Relaxed surfaces of MgB2 (P6/mmm)

Miller indices refer to the conventional cell with roughly a = 3.1 Å, c = 3.5 Å. A slab's termination, or an adsorbate's site, needn't be the most stable one. Unless it was free, the lattice is the bulk crystal's, which may come from another functional.

A (0001) slab with Mg beyond the crystal's formula (B8Mg5), relaxed in r2SCAN:
13
Lattice="3.0677 0 0 -1.5339 2.6567 0 0 0 28.3749" pbc="T T F"
Mg 0 0 7.231
B 1.534 0.886 8.921
B 0 1.771 8.921
Mg 0 0 10.688
B 1.534 0.886 12.43
B 0 1.771 12.43
Mg 0 0 14.187
B 1.534 0.886 15.945
B 0 1.771 15.945
Mg 0 0 17.687
B 1.534 0.886 19.454
B 0 1.771 19.454
Mg 0 0 21.143

A (0001) slab with Mg4 beyond the crystal's formula (B12Mg10), relaxed in r2SCAN:
22
Lattice="3.0677 0 0 0 5.3135 0 0 0 31.8886" pbc="T T F"
Mg 1.393 4.803 8.156
Mg 1.394 2.66 10.735
Mg 2.928 0.002 10.805
B 1.394 0.896 12.439
B 2.928 1.78 12.436
B 2.928 3.543 12.442
B 1.394 4.427 12.441
Mg 2.928 0.003 14.205
Mg 1.394 2.659 14.205
B 1.394 0.884 15.944
B 2.928 1.774 15.945
B 2.928 3.54 15.944
B 1.394 4.429 15.945
Mg 1.395 2.654 17.684
Mg 2.928 5.31 17.684
B 1.395 0.887 19.448
B 2.929 1.77 19.447
B 1.395 4.417 19.45
B 2.929 3.533 19.452
Mg 2.929 5.311 21.084
Mg 1.395 2.653 21.154
Mg 1.396 0.51 23.733
